Relaxed structures: Fm-3m Au(111) on Cmcm Ca3VN3(010)

6 cells of Au(111) on 1 of Ca3VN3(010), with [1-21] along [001]; the film is strained by +0.2% and −2.6% in the plane and +1.6% along its normal. The learned potential PET-MAD placed the film on the substrate, for up to three pairs of terminations. DFT then relaxed up to 6 Å on each side of the interface, with the rest of the substrate held and the rest of the film rigid, and the same atoms of each slab alone.

The interface (Au30Ca30N30V10), relaxed in r2SCAN+rVV10:
100
Lattice="5.0464 0 0 0 8.4955 0 0 0 50.4" pbc="T T F"
Ca 1.262 4.247 7.051
Ca 3.784 1.919 7.336
Ca 3.787 6.57 7.335
N 1.256 1.682 7.423
N 3.778 4.245 7.403
N 1.251 6.802 7.421
V 1.265 8.492 8.07
V 3.788 4.245 9.192
N 3.784 2.587 9.9
N 3.783 5.906 9.896
N 1.261 8.493 9.877
Ca 1.263 2.417 9.968
Ca 1.26 6.073 9.967
Ca 3.786 8.493 10.061
Ca 1.262 0 12.27
Ca 3.785 2.432 12.344
Ca 3.785 6.063 12.344
N 1.262 2.604 12.435
N 1.262 5.891 12.435
N 3.785 0 12.462
V 1.262 4.248 13.186
V 3.785 0 14.275
N 3.785 1.643 15.026
N 1.262 4.248 14.999
N 3.785 6.852 15.026
Ca 1.262 1.815 15.118
Ca 1.262 6.68 15.118
Ca 3.785 4.248 15.192
Ca 1.262 4.248 17.429
Ca 3.785 1.815 17.503
Ca 3.785 6.68 17.503
N 1.262 1.643 17.594
N 3.785 4.248 17.621
N 1.262 6.852 17.594
V 1.262 0 18.345
V 3.785 4.248 19.434
N 1.262 0 20.158
N 3.785 2.604 20.185
N 3.785 5.891 20.185
Ca 1.262 2.432 20.276
Ca 1.262 6.063 20.276
Ca 3.785 0 20.35
Ca 1.262 0 22.587
Ca 3.785 2.432 22.661
Ca 3.785 6.063 22.661
N 3.785 0 22.78
N 1.262 2.604 22.753
N 1.262 5.891 22.753
V 1.262 4.248 23.504
V 3.785 0 24.593
N 3.785 1.643 25.344
N 1.262 4.248 25.317
N 3.785 6.852 25.344
Ca 1.262 1.815 25.435
Ca 1.262 6.68 25.435
Ca 3.785 4.248 25.509
N 1.255 1.642 27.843
Ca 1.263 4.248 27.761
N 1.26 6.854 27.842
Ca 3.779 1.833 27.864
N 3.788 4.247 27.902
Ca 3.781 6.662 27.865
V 1.253 0 28.589
V 3.785 4.247 29.705
N 1.216 0 30.336
N 3.742 2.562 30.315
N 3.756 5.933 30.314
Ca 1.24 2.297 30.769
Ca 1.262 6.198 30.772
Ca 3.769 0.001 30.966
Au 5.034 3.56 33.501
Au 2.456 4.943 33.517
Au 5.039 0.733 33.64
Au 2.53 2.12 33.594
Au 4.963 6.385 33.586
Au 2.455 7.768 33.635
Au 4.2 2.139 36.045
Au 1.662 3.54 36.028
Au 4.17 4.947 36.014
Au 1.681 0.711 36.072
Au 1.654 6.355 36.051
Au 4.192 7.783 36.058
Au 3.382 0.705 38.435
Au 0.859 2.121 38.435
Au 3.382 3.537 38.435
Au 0.859 4.953 38.435
Au 3.382 6.369 38.435
Au 0.859 7.785 38.435
Au 0.015 0.699 40.849
Au 2.538 2.115 40.849
Au 0.015 3.531 40.849
Au 2.538 4.947 40.849
Au 0.015 6.363 40.849
Au 2.538 7.779 40.849
Au 1.695 0.7 43.326
Au 4.218 2.116 43.326
Au 1.695 3.531 43.326
Au 4.218 4.947 43.326
Au 1.695 6.363 43.326
Au 4.218 7.779 43.326

The strained slab of Fm-3m Au(111) alone (Au30), relaxed in r2SCAN+rVV10:
30
Lattice="5.0464 0 0 0 8.4955 0 0 0 23.04" pbc="T T F"
Au 4.985 0.712 6.715
Au 2.462 2.128 6.709
Au 4.986 3.543 6.71
Au 2.463 4.959 6.716
Au 4.986 6.375 6.716
Au 2.462 7.792 6.716
Au 1.619 0.703 9.138
Au 4.141 2.118 9.137
Au 1.618 3.533 9.137
Au 4.142 4.949 9.138
Au 1.619 6.365 9.138
Au 4.142 7.782 9.138
Au 3.308 0.69 11.524
Au 0.785 2.106 11.524
Au 3.308 3.522 11.524
Au 0.785 4.938 11.524
Au 3.308 6.354 11.524
Au 0.785 7.77 11.524
Au 4.988 0.684 13.938
Au 2.465 2.1 13.938
Au 4.988 3.516 13.938
Au 2.465 4.932 13.938
Au 4.988 6.348 13.938
Au 2.465 7.764 13.938
Au 1.621 0.685 16.415
Au 4.144 2.101 16.415
Au 1.621 3.517 16.415
Au 4.144 4.933 16.415
Au 1.621 6.349 16.415
Au 4.144 7.764 16.415
